Relaxed structures from a DFT study of BF2 adsorbed on Ir(211)

They can include metastable forms and reference structures, such as a clean host or a free molecule. Learned potentials proposed many of the starting structures, and made any amorphous part.

A slab (BF2Ir72), relaxed in rev-vdW-DF2 with the first 36 atoms held:
75
Lattice="10.5678 0 0 -2.1136 10.3543 0 0 0 25" pbc="T T F"
Ir 9.511 0.863 6
Ir 7.397 2.589 6
Ir 5.284 4.314 6
Ir 3.17 6.04 6
Ir 1.057 7.766 6
Ir -1.057 9.492 6
Ir 3.523 0 6.788
Ir 1.409 1.726 6.788
Ir -0.705 3.451 6.788
Ir 7.75 5.177 6.788
Ir 5.636 6.903 6.788
Ir 3.523 8.629 6.788
Ir 5.988 0.863 7.575
Ir 3.875 2.589 7.575
Ir 1.761 4.314 7.575
Ir -0.352 6.04 7.575
Ir 8.102 7.766 7.575
Ir 5.988 9.492 7.575
Ir 0 0 8.363
Ir 8.454 1.726 8.363
Ir 6.341 3.451 8.363
Ir 4.227 5.177 8.363
Ir 2.114 6.903 8.363
Ir 0 8.629 8.363
Ir 2.466 0.863 9.151
Ir 0.352 2.589 9.151
Ir 8.806 4.314 9.151
Ir 6.693 6.04 9.151
Ir 4.579 7.766 9.151
Ir 2.466 9.492 9.151
Ir 7.045 0 9.938
Ir 4.932 1.726 9.938
Ir 2.818 3.451 9.938
Ir 0.705 5.177 9.938
Ir -1.409 6.903 9.938
Ir 7.045 8.629 9.938
Ir 9.495 0.844 10.72
Ir 7.381 2.569 10.718
Ir 5.27 4.295 10.72
Ir 3.155 6.023 10.719
Ir 1.04 7.748 10.717
Ir -1.072 9.473 10.72
Ir 1.389 1.7 11.458
Ir 9.84 3.425 11.455
Ir 7.73 5.15 11.455
Ir 5.614 6.875 11.454
Ir 3.5 8.605 11.457
Ir 1.386 10.33 11.457
Ir 5.987 0.872 12.261
Ir 3.883 2.599 12.256
Ir 1.766 4.328 12.253
Ir -0.342 6.043 12.261
Ir 8.105 7.772 12.257
Ir 5.994 9.495 12.257
Ir 0 0 13.148
Ir 8.449 1.723 13.144
Ir 6.341 3.451 13.149
Ir 4.224 5.173 13.14
Ir 2.117 6.908 13.142
Ir -0.002 8.621 13.144
Ir 2.454 0.846 13.782
Ir 0.331 2.572 13.776
Ir 8.791 4.297 13.777
Ir 6.68 6.028 13.775
Ir 4.571 7.752 13.775
Ir 2.451 9.481 13.778
Ir 4.873 1.655 14.505
Ir 2.731 3.378 14.526
Ir 0.639 5.104 14.512
Ir 9.097 6.823 14.498
Ir 6.985 8.555 14.504
Ir 4.869 10.28 14.5
B 2.687 4.462 16.317
F 3.386 5.579 16.547
F 2.085 3.913 17.381

A slab (BF2Ir72), relaxed in rev-vdW-DF2 with the first 36 atoms held:
75
Lattice="10.5678 0 0 -2.1136 10.3543 0 0 0 25" pbc="T T F"
Ir 9.511 0.863 6
Ir 7.397 2.589 6
Ir 5.284 4.314 6
Ir 3.17 6.04 6
Ir 1.057 7.766 6
Ir -1.057 9.492 6
Ir 3.523 0 6.788
Ir 1.409 1.726 6.788
Ir -0.705 3.451 6.788
Ir 7.75 5.177 6.788
Ir 5.636 6.903 6.788
Ir 3.523 8.629 6.788
Ir 5.988 0.863 7.575
Ir 3.875 2.589 7.575
Ir 1.761 4.314 7.575
Ir -0.352 6.04 7.575
Ir 8.102 7.766 7.575
Ir 5.988 9.492 7.575
Ir 0 0 8.363
Ir 8.454 1.726 8.363
Ir 6.341 3.451 8.363
Ir 4.227 5.177 8.363
Ir 2.114 6.903 8.363
Ir 0 8.629 8.363
Ir 2.466 0.863 9.151
Ir 0.352 2.589 9.151
Ir 8.806 4.314 9.151
Ir 6.693 6.04 9.151
Ir 4.579 7.766 9.151
Ir 2.466 9.492 9.151
Ir 7.045 0 9.938
Ir 4.932 1.726 9.938
Ir 2.818 3.451 9.938
Ir 0.705 5.177 9.938
Ir -1.409 6.903 9.938
Ir 7.045 8.629 9.938
Ir 9.495 0.844 10.72
Ir 7.382 2.57 10.72
Ir 5.27 4.295 10.717
Ir 3.156 6.022 10.719
Ir 1.04 7.748 10.72
Ir -1.073 9.472 10.717
Ir 1.388 1.697 11.455
Ir 9.843 3.427 11.458
Ir 7.73 5.15 11.457
Ir 5.617 6.875 11.457
Ir 3.5 8.601 11.454
Ir 1.386 10.33 11.455
Ir 5.994 0.867 12.257
Ir 3.876 2.599 12.261
Ir 1.774 4.322 12.253
Ir -0.343 6.051 12.256
Ir 8.111 7.766 12.26
Ir 5.991 9.498 12.257
Ir 8.454 1.726 13.148
Ir 6.334 3.448 13.144
Ir 4.232 5.182 13.142
Ir 2.11 6.9 13.139
Ir -0.001 8.629 13.149
Ir 8.452 10.348 13.144
Ir 2.452 0.845 13.777
Ir 0.34 2.564 13.776
Ir 8.792 4.3 13.782
Ir 6.686 6.023 13.778
Ir 4.568 7.755 13.775
Ir 2.457 9.476 13.775
Ir 4.866 1.649 14.498
Ir 2.759 3.373 14.512
Ir 0.651 5.076 14.526
Ir 9.101 6.832 14.505
Ir 6.985 8.552 14.499
Ir 4.872 10.281 14.504
B 1.731 5.238 16.313
F 2.687 6.145 16.546
F 1.311 4.538 17.376

A slab (BF2Ir72), relaxed in rev-vdW-DF2 with the first 36 atoms held:
75
Lattice="10.5678 0 0 -2.1136 10.3543 0 0 0 25" pbc="T T F"
Ir 9.511 0.863 6
Ir 7.397 2.589 6
Ir 5.284 4.314 6
Ir 3.17 6.04 6
Ir 1.057 7.766 6
Ir -1.057 9.492 6
Ir 3.523 0 6.788
Ir 1.409 1.726 6.788
Ir -0.705 3.451 6.788
Ir 7.75 5.177 6.788
Ir 5.636 6.903 6.788
Ir 3.523 8.629 6.788
Ir 5.988 0.863 7.575
Ir 3.875 2.589 7.575
Ir 1.761 4.314 7.575
Ir -0.352 6.04 7.575
Ir 8.102 7.766 7.575
Ir 5.988 9.492 7.575
Ir 0 0 8.363
Ir 8.454 1.726 8.363
Ir 6.341 3.451 8.363
Ir 4.227 5.177 8.363
Ir 2.114 6.903 8.363
Ir 0 8.629 8.363
Ir 2.466 0.863 9.151
Ir 0.352 2.589 9.151
Ir 8.806 4.314 9.151
Ir 6.693 6.04 9.151
Ir 4.579 7.766 9.151
Ir 2.466 9.492 9.151
Ir 7.045 0 9.938
Ir 4.932 1.726 9.938
Ir 2.818 3.451 9.938
Ir 0.705 5.177 9.938
Ir -1.409 6.903 9.938
Ir 7.045 8.629 9.938
Ir 9.495 0.844 10.72
Ir 7.381 2.569 10.717
Ir 5.27 4.295 10.72
Ir 3.155 6.022 10.719
Ir 1.041 7.749 10.717
Ir -1.072 9.473 10.72
Ir 1.389 1.7 11.458
Ir 9.84 3.425 11.455
Ir 7.73 5.15 11.455
Ir 5.615 6.875 11.454
Ir 3.499 8.604 11.457
Ir 1.386 10.33 11.456
Ir 5.987 0.872 12.26
Ir 3.883 2.6 12.257
Ir 1.767 4.328 12.254
Ir -0.342 6.044 12.26
Ir 8.105 7.772 12.257
Ir 5.994 9.495 12.257
Ir 0.001 -0.001 13.147
Ir 8.449 1.723 13.145
Ir 6.34 3.45 13.149
Ir 4.226 5.174 13.138
Ir 2.118 6.909 13.14
Ir -0.002 8.621 13.144
Ir 2.455 0.845 13.782
Ir 0.33 2.571 13.775
Ir 8.791 4.297 13.777
Ir 6.681 6.028 13.775
Ir 4.571 7.753 13.774
Ir 2.451 9.481 13.778
Ir 4.873 1.655 14.504
Ir 2.727 3.379 14.524
Ir 0.641 5.101 14.514
Ir 9.098 6.823 14.498
Ir 6.985 8.555 14.503
Ir 4.869 10.281 14.5
B 2.579 4.527 16.283
F 3.287 5.638 16.524
F 1.96 3.983 17.341

A slab (BF2Ir72), relaxed in rev-vdW-DF2 with the first 36 atoms held:
75
Lattice="10.5678 0 0 -2.1136 10.3543 0 0 0 25" pbc="T T F"
Ir 9.511 0.863 6
Ir 7.397 2.589 6
Ir 5.284 4.314 6
Ir 3.17 6.04 6
Ir 1.057 7.766 6
Ir -1.057 9.492 6
Ir 3.523 0 6.788
Ir 1.409 1.726 6.788
Ir -0.705 3.451 6.788
Ir 7.75 5.177 6.788
Ir 5.636 6.903 6.788
Ir 3.523 8.629 6.788
Ir 5.988 0.863 7.575
Ir 3.875 2.589 7.575
Ir 1.761 4.314 7.575
Ir -0.352 6.04 7.575
Ir 8.102 7.766 7.575
Ir 5.988 9.492 7.575
Ir 0 0 8.363
Ir 8.454 1.726 8.363
Ir 6.341 3.451 8.363
Ir 4.227 5.177 8.363
Ir 2.114 6.903 8.363
Ir 0 8.629 8.363
Ir 2.466 0.863 9.151
Ir 0.352 2.589 9.151
Ir 8.806 4.314 9.151
Ir 6.693 6.04 9.151
Ir 4.579 7.766 9.151
Ir 2.466 9.492 9.151
Ir 7.045 0 9.938
Ir 4.932 1.726 9.938
Ir 2.818 3.451 9.938
Ir 0.705 5.177 9.938
Ir -1.409 6.903 9.938
Ir 7.045 8.629 9.938
Ir 9.496 0.843 10.717
Ir 7.384 2.57 10.72
Ir 5.268 4.297 10.72
Ir 3.154 6.021 10.717
Ir 1.041 7.747 10.72
Ir -1.072 9.473 10.72
Ir 1.387 1.699 11.456
Ir 9.844 3.424 11.456
Ir 7.727 5.15 11.453
Ir 5.613 6.879 11.456
Ir 3.5 8.602 11.456
Ir 1.389 10.329 11.458
Ir 5.999 0.872 12.252
Ir 3.881 2.602 12.252
Ir 1.772 4.315 12.263
Ir -0.35 6.047 12.256
Ir 8.108 7.769 12.256
Ir 5.987 9.502 12.263
Ir 8.457 1.728 13.147
Ir 6.335 3.445 13.141
Ir 4.229 5.181 13.147
Ir 2.112 6.897 13.144
Ir 0 8.629 13.148
Ir 8.448 10.351 13.144
Ir 2.448 0.848 13.78
Ir 0.342 2.572 13.778
Ir 8.793 4.303 13.774
Ir 6.685 6.025 13.775
Ir 4.565 7.753 13.778
Ir 2.454 9.473 13.781
Ir 4.857 1.64 14.529
Ir 2.756 3.382 14.506
Ir 0.641 5.099 14.498
Ir 9.099 6.829 14.504
Ir 6.982 8.552 14.498
Ir 4.875 10.282 14.506
B 5.315 2.368 16.415
F 6.103 3.418 16.655
F 4.809 1.745 17.484

A slab (BF2Ir72), relaxed in rev-vdW-DF2 with the first 36 atoms held:
75
Lattice="10.5678 0 0 -2.1136 10.3543 0 0 0 25" pbc="T T F"
Ir 9.511 0.863 6
Ir 7.397 2.589 6
Ir 5.284 4.314 6
Ir 3.17 6.04 6
Ir 1.057 7.766 6
Ir -1.057 9.492 6
Ir 3.523 0 6.788
Ir 1.409 1.726 6.788
Ir -0.705 3.451 6.788
Ir 7.75 5.177 6.788
Ir 5.636 6.903 6.788
Ir 3.523 8.629 6.788
Ir 5.988 0.863 7.575
Ir 3.875 2.589 7.575
Ir 1.761 4.314 7.575
Ir -0.352 6.04 7.575
Ir 8.102 7.766 7.575
Ir 5.988 9.492 7.575
Ir 0 0 8.363
Ir 8.454 1.726 8.363
Ir 6.341 3.451 8.363
Ir 4.227 5.177 8.363
Ir 2.114 6.903 8.363
Ir 0 8.629 8.363
Ir 2.466 0.863 9.151
Ir 0.352 2.589 9.151
Ir 8.806 4.314 9.151
Ir 6.693 6.04 9.151
Ir 4.579 7.766 9.151
Ir 2.466 9.492 9.151
Ir 7.045 0 9.938
Ir 4.932 1.726 9.938
Ir 2.818 3.451 9.938
Ir 0.705 5.177 9.938
Ir -1.409 6.903 9.938
Ir 7.045 8.629 9.938
Ir 9.496 0.843 10.72
Ir 7.384 2.568 10.714
Ir 5.27 4.295 10.72
Ir 3.154 6.022 10.72
Ir 1.04 7.749 10.714
Ir -1.073 9.473 10.72
Ir 1.388 1.7 11.46
Ir 9.843 3.424 11.455
Ir 7.729 5.15 11.455
Ir 5.611 6.872 11.456
Ir 3.5 8.603 11.455
Ir 1.387 10.329 11.455
Ir 5.991 0.871 12.257
Ir 3.885 2.596 12.253
Ir 1.767 4.326 12.253
Ir -0.345 6.044 12.257
Ir 8.103 7.772 12.256
Ir 5.994 9.493 12.256
Ir 0.002 0.002 13.148
Ir 8.446 1.722 13.141
Ir 6.351 3.451 13.139
Ir 2.111 6.912 13.139
Ir -0.002 8.62 13.141
Ir 4.226 5.175 13.161
Ir 2.456 0.843 13.783
Ir 0.334 2.575 13.783
Ir 8.801 4.296 13.777
Ir 6.68 6.031 13.776
Ir 4.573 7.751 13.776
Ir 2.45 9.482 13.777
Ir 4.884 1.645 14.502
Ir 2.76 3.38 14.512
Ir 0.635 5.114 14.502
Ir 9.095 6.827 14.498
Ir 6.986 8.556 14.505
Ir 4.87 10.277 14.498
B 3.68 4.506 16.017
F 4.838 4.135 16.585
F 3.087 5.566 16.586
